Relaxed crystal structures

CrO(SO4) (C2/c), relaxed in r2SCAN+U:
{"group": "C2/c", "cell": {"a": 7.159, "b": 7.173, "c": 7.164, "beta": 122.13}, "sites": [["Cr", "4c", 0.25, 0.25, 0], ["S", "4e", 0, 0.1315, 0.25], ["O", "8f", 0.0942, 0.2571, 0.1589], ["O", "8f", 0.1756, 0.0163, 0.4288], ["O", "4e", 0, 0.6926, 0.25]]}

CrO(SO4) (P212121), relaxed in r2SCAN+U:
{"group": "P2_12_12_1", "cell": {"a": 10.561, "b": 4.934, "c": 6.32}, "sites": [["Cr", "4a", 0.0567, 0.2564, 0.4064], ["S", "4a", 0.3427, 0.258, 0.2204], ["O", "4a", 0.9617, 0.0662, 0.2227], ["O", "4a", 0.208, 0.179, 0.2333], ["O", "4a", 0.8964, 0.2795, 0.5666], ["O", "4a", 0.0927, 0.9193, 0.5694], ["O", "4a", 0.1466, 0.4571, 0.6496]]}

Cr2O3 (P6322), relaxed in r2SCAN+U:
{"group": "P6_322", "cell": {"a": 4.929, "c": 13.825}, "sites": [["Cr", "4e", 0, 0, 0.0971], ["Cr", "4f", "1/3", "2/3", 0.0678], ["Cr", "2c", "1/3", "2/3", 0.25], ["Cr", "2d", "1/3", "2/3", 0.75], ["O", "6g", 0.3062, 0, 0], ["O", "12i", 0.3433, 0.3551, 0.1651]]}

Cr2O3 (R32), relaxed in r2SCAN+U:
{"group": "R32", "cell": {"a": 4.939, "c": 55.111}, "sites": [["Cr", "6c", 0, 0, 0.0243], ["Cr", "6c", 0, 0, 0.6836], ["Cr", "6c", 0, 0, 0.7293], ["Cr", "6c", 0, 0, 0.3959], ["Cr", "6c", 0, 0, 0.7749], ["Cr", "6c", 0, 0, 0.1009], ["Cr", "6c", 0, 0, 0.1494], ["Cr", "6c", 0, 0, 0.4758], ["O", "9d", 0.694, 0, 0], ["O", "9e", 0.6944, 0, 0.5], ["O", "18f", 0.6567, 0.6446, 0.0413], ["O", "18f", 0.3549, 0.3434, 0.0839], ["O", "18f", 0.3077, 0.0031, 0.1254]]}

Cr2O3 (R32), relaxed in HSE06:
{"group": "R32", "cell": {"a": 4.922, "c": 54.916}, "sites": [["Cr", "6c", 0, 0, 0.0243], ["Cr", "6c", 0, 0, 0.6836], ["Cr", "6c", 0, 0, 0.7293], ["Cr", "6c", 0, 0, 0.3959], ["Cr", "6c", 0, 0, 0.7749], ["Cr", "6c", 0, 0, 0.101], ["Cr", "6c", 0, 0, 0.1494], ["Cr", "6c", 0, 0, 0.4758], ["O", "9d", 0.6943, 0, 0], ["O", "9e", 0.6947, 0, 0.5], ["O", "18f", 0.657, 0.6442, 0.0413], ["O", "18f", 0.3554, 0.3432, 0.0839], ["O", "18f", 0.3074, 0.0031, 0.1254]]}

Cr2O3 (P321), relaxed in r2SCAN+U:
{"group": "P321", "cell": {"a": 4.938, "c": 18.379}, "sites": [["Cr", "2c", 0, 0, 0.0643], ["Cr", "2c", 0, 0, 0.2008], ["Cr", "2c", 0, 0, 0.4275], ["Cr", "2d", "1/3", "2/3", 0.9373], ["Cr", "2d", "1/3", "2/3", 0.178], ["Cr", "2d", "1/3", "2/3", 0.3239], ["Cr", "2d", "1/3", "2/3", 0.697], ["Cr", "2d", "1/3", "2/3", 0.5519], ["O", "3e", 0.325, 0, 0], ["O", "3f", 0.3064, 0, 0.5], ["O", "6g", 0.6908, 0.0121, 0.1276], ["O", "6g", 0.6403, 0.6692, 0.2517], ["O", "6g", 0.3606, 0.3333, 0.3757]]}

Cr2O(SO4)2 (C2/c), relaxed in r2SCAN+U:
{"group": "C2/c", "cell": {"a": 4.549, "b": 11.064, "c": 12.236, "beta": 101.98}, "sites": [["Cr", "8f", 0.0335, 0.0801, 0.1091], ["S", "8f", 0.4435, 0.1308, 0.9258], ["O", "8f", 0.1503, 0.0784, 0.9501], ["O", "8f", 0.3508, 0.2436, 0.866], ["O", "8f", 0.6355, 0.1529, 0.0377], ["O", "8f", 0.5743, 0.0449, 0.8604], ["O", "4e", 0, 0.062, 0.25]]}
